Relaxed surfaces of RhTe2 (Pa-3)

Miller indices refer to the conventional cell with roughly a = 6.4 Å. A slab's termination, or an adsorbate's site, needn't be the most stable one. Unless it was free, the lattice is the bulk crystal's, which may come from another functional.

A (100) slab (8 Rh and 16 Te atoms), relaxed in PBEsol:
24
Lattice="6.4281 0 0 0 6.4281 0 0 0 25.6888" pbc="T T F"
Te 2.278 2.223 7.169
Te 0.937 5.437 7.169
Rh 0.06 3.172 8.196
Rh 3.154 6.386 8.196
Te 5.616 0.759 8.708
Te 4.026 3.973 8.708
Te 2.359 0.93 10.428
Te 0.855 4.144 10.428
Rh 6.425 0.09 11.251
Rh 3.217 3.304 11.251
Te 5.605 2.469 12.059
Te 4.037 5.683 12.059
Te 2.391 2.469 13.63
Te 0.823 5.683 13.63
Rh 3.211 0.09 14.438
Rh 0.003 3.304 14.438
Te 5.573 0.93 15.261
Te 4.069 4.144 15.261
Te 2.402 0.759 16.981
Te 0.812 3.973 16.981
Rh 3.274 3.172 17.493
Rh 6.368 6.386 17.493
Te 5.492 2.223 18.52
Te 4.151 5.437 18.52

A (110) slab (12 Rh and 24 Te atoms), relaxed in PBEsol:
36
Lattice="6.4281 0 0 0 9.0907 0 0 0 27.8352" pbc="T T F"
Te 3.536 0.009 7.23
Te 0.774 7.987 8.209
Te 5.459 5.653 8.302
Rh 3.345 2.18 8.528
Rh 3.131 6.846 8.538
Te 2.262 4.47 9.109
Te 5.802 2.267 9.192
Rh 6.419 4.519 10.543
Rh 0.077 0.011 10.552
Te 2.431 1.177 10.599
Te 4.139 7.935 10.569
Te 4.014 4.523 11.597
Te 0.91 6.794 11.55
Te 5.647 1.105 12.779
Rh 3.277 2.293 12.831
Te 0.886 3.44 12.761
Rh 3.288 6.798 12.795
Te 5.674 6.826 13.928
Te 2.46 9.083 13.907
Rh 0.074 0.02 15.04
Rh 0.063 4.525 15.004
Te 4.1 3.378 15.074
Te 2.433 5.713 15.057
Te 0.8 2.295 16.238
Te 4.124 0.024 16.285
Te 5.645 5.641 17.237
Rh 3.205 2.299 17.292
Rh 3.291 6.808 17.283
Te 0.925 7.974 17.266
Te 2.588 4.551 18.644
Te 5.476 2.348 18.727
Rh 0.13 4.638 19.307
Rh 6.345 9.063 19.297
Te 2.245 1.165 19.534
Te 3.988 7.922 19.626
Te 0.322 6.809 20.605

A (201) slab (16 Rh and 32 Te atoms), relaxed in PBEsol:
48
Lattice="6.4281 0 0 0 14.3737 0 0 0 25.1648" pbc="T T F"
Te 5.829 4.676 7.232
Te 0.941 1.115 7.308
Te 1.011 9.407 7.775
Rh 6.358 7.082 7.876
Te 5.517 13.356 7.932
Rh 3.183 0.033 7.997
Te 3.877 7.512 8.424
Te 2.433 4.16 8.497
Rh 0.123 2.91 9.079
Rh 3.179 9.954 9.166
Te 2.273 12.4 9.218
Te 4.086 1.952 9.309
Te 5.617 10.385 9.927
Te 0.805 6.859 10.168
Rh 3.18 5.795 10.447
Rh 6.384 12.908 10.418
Te 0.855 1.047 10.752
Te 5.592 4.636 10.844
Te 2.33 9.723 11.546
Te 3.977 13.27 11.454
Rh 3.24 1.445 11.819
Rh 6.381 8.648 11.889
Te 2.39 3.955 12.17
Te 4.007 7.522 12.246
Te 0.793 12.601 12.919
Te 5.604 1.794 12.995
Rh 0.026 4.304 13.346
Rh 3.167 11.475 13.276
Te 5.544 10.401 13.619
Te 0.763 6.853 13.71
Te 2.378 1.113 14.321
Te 4.069 4.702 14.413
Rh 3.169 7.215 14.746
Rh 6.394 14.328 14.718
Te 4.019 13.264 14.997
Te 2.403 9.738 15.237
Te 0.872 3.797 15.855
Te 5.487 7.724 15.947
Rh 6.393 10.169 15.999
Rh 3.337 2.839 16.086
Te 5.647 1.59 16.668
Te 0.663 12.611 16.74
Rh 6.397 5.716 17.168
Te 2.303 6.767 17.233
Rh 3.144 13.041 17.288
Te 4.225 10.717 17.389
Te 2.615 1.073 17.932
Te 4.155 4.635 17.857

A (210) slab (16 Rh and 32 Te atoms), relaxed in PBEsol:
48
Lattice="6.4281 0 0 0 14.3737 0 0 0 25.839" pbc="T T F"
Rh 6.25 12.954 7.678
Te 3.835 12.484 8.151
Te 4.238 1.712 8.272
Te 5.757 5.293 8.297
Te 5.417 8.849 8.267
Te 1.11 0.458 8.719
Te 2.213 7.576 8.798
Rh 3.12 10.033 8.843
Rh 0.153 2.842 8.875
Te 2.493 3.983 8.921
Te 0.714 11.061 8.992
Rh 6.379 7.185 10.125
Rh 3.321 14.328 10.074
Te 5.563 3.211 11.143
Te 3.943 6.806 11.051
Te 5.739 13.995 11.059
Te 4.07 10.396 11.164
Rh 3.186 4.305 11.486
Rh 0.029 11.472 11.519
Te 2.364 1.8 11.742
Te 2.42 12.612 11.836
Te 0.806 5.421 11.863
Te 0.81 8.965 11.863
Rh 6.423 1.44 12.921
Rh 3.209 8.622 12.918
Te 4.024 1.097 13.976
Te 4.02 4.641 13.976
Te 5.634 11.823 14.003
Te 5.578 8.262 14.097
Rh 3.243 12.963 14.32
Rh 6.4 5.757 14.353
Te 2.349 6.85 14.696
Te 0.856 14.04 14.675
Te 0.729 3.256 14.788
Te 2.525 10.441 14.78
Rh 3.164 2.877 15.714
Rh 0.107 10.108 15.765
Te 3.928 13.374 16.847
Te 5.707 6.079 16.918
Rh 6.334 0.029 16.996
Te 5.427 2.486 17.041
Rh 3.367 7.219 16.964
Te 4.324 9.604 17.12
Te 2.543 4.768 17.542
Te 2.203 1.213 17.572
Te 1.024 8.35 17.567
Te 0.621 11.951 17.688
Rh 3.035 11.482 18.161
